Relaxed structures: BiGaO3/KTaO3 on SrTiO3(001)

Each layer is strained to the substrate's lattice, and an alloy is one ordered cell. In a superlattice, the layers' middles were held while the interfaces relaxed.

Bulk BiGaO3, strained in its (001) plane, started from a⁻a⁻c⁻ tilts (BiGaO3), relaxed in r2SCAN:
{"group": "Imma", "cell": {"a": 5.524, "b": 7.689, "c": 5.524}, "sites": [["Bi", "4e", 0, 0.25, 0.5244], ["Ga", "4a", 0, 0, 0], ["O", "4e", 0, 0.25, 0.0861], ["O", "8g", 0.25, 0.0539, 0.75]]}

A superlattice of the two layers (11 Bi, 11 Ga, 13 K, 72 O and 13 Ta atoms), relaxed in r2SCAN:
120
Lattice="5.524 0 0 0 5.524 0 0 0 47.28" pbc="T T T"
O 4.238 4.049 0.229
O 4.086 1.329 0.269
Bi 2.589 5.224 1.894
O 0.388 0.121 1.977
Bi 5.373 2.427 1.989
O 2.454 2.941 1.98
O 3.991 1.234 3.48
O 4.461 3.866 3.646
Ga 2.772 2.767 3.885
Ga 5.483 5.517 3.868
O 1.7 4.446 4.124
O 1.158 1.639 4.167
Bi 5.494 3.002 5.73
Bi 2.671 0.227 5.808
O 3.237 2.651 5.79
O 5.057 5.407 5.781
O 1.127 1.618 7.351
O 1.635 4.38 7.351
Ga 0 0 7.687
Ga 2.762 2.762 7.687
O 3.889 1.144 8.023
O 4.397 3.906 8.023
O 0.48 0.124 9.609
Bi 5.487 2.531 9.609
O 2.282 2.886 9.609
Bi 2.799 5.293 9.609
O 3.889 1.144 11.194
O 4.397 3.906 11.194
Ga 0 0 11.53
Ga 2.762 2.762 11.53
O 1.127 1.618 11.866
O 1.635 4.38 11.866
Bi 2.725 0.231 13.452
O 3.242 2.638 13.452
Bi 0.037 2.993 13.452
O 5.044 5.4 13.452
O 1.093 1.645 15.038
O 1.631 4.398 15.066
Ga 2.787 2.762 15.362
Ga 5.504 5.52 15.352
O 3.822 1.099 15.641
O 4.327 3.964 15.718
O 0.443 0.168 17.241
Bi 2.834 5.28 17.197
O 2.357 2.834 17.263
Bi 0.108 2.469 17.354
O 3.97 1.156 18.857
O 4.369 3.87 19.103
Ga 2.831 2.69 19.201
Ga 5.517 5.522 19.22
O 1.1 1.617 19.318
O 1.43 4.196 19.398
Bi 0.311 3.025 20.855
K 2.807 0.039 21.112
O 2.687 2.727 21.199
O 5.451 5.447 21.211
O 1.302 4.072 23.136
Ta 0.012 0.033 23.175
O 1.396 1.345 23.186
O 4.149 1.397 23.201
Ta 2.8 2.778 23.194
O 4.086 4.177 23.218
K 2.758 0.002 25.195
K 0.002 2.768 25.191
O 2.736 2.762 25.188
O 0.005 5.513 25.191
Ta 5.521 0 27.186
O 1.375 1.381 27.197
O 4.135 1.378 27.18
Ta 2.757 2.763 27.196
O 1.378 4.143 27.196
O 4.14 4.139 27.189
K 2.76 0 29.194
O 5.518 0 29.193
O 2.762 2.76 29.193
K 5.522 2.762 29.194
Ta 0 0 31.193
O 1.379 1.383 31.192
O 4.141 1.379 31.194
Ta 2.762 2.762 31.193
O 1.383 4.145 31.192
O 4.145 4.141 31.194
O 0.001 0 33.204
K 2.762 0 33.204
K 0 2.762 33.204
O 2.761 2.762 33.204
Ta 0 0 35.215
O 1.379 1.383 35.216
O 4.141 1.379 35.214
Ta 2.762 2.762 35.215
O 1.383 4.145 35.216
O 4.145 4.141 35.214
K 2.762 0 37.226
O 5.523 0 37.226
K 0 2.762 37.226
O 2.763 2.762 37.226
O 1.382 1.384 39.225
O 4.137 1.384 39.237
Ta 2.759 2.762 39.189
O 1.382 4.14 39.225
O 4.138 4.139 39.237
Ta 5.523 0 39.27
K 2.758 0 41.234
O 2.737 2.761 41.231
K 5.52 2.762 41.235
O 0.013 5.523 41.233
O 4.139 1.39 43.216
Ta 2.76 2.762 43.159
O 4.13 4.143 43.213
Ta 5.513 0.001 43.327
O 1.383 1.382 43.276
O 1.378 4.135 43.28
O 5.438 5.52 45.24
K 2.751 0.002 45.25
O 2.844 2.755 45.258
K 5.52 2.769 45.27
Ta 2.717 2.729 47.149
O 1.296 1.471 47.212
O 1.534 4.296 47.235
Ga 5.509 5.475 47.186
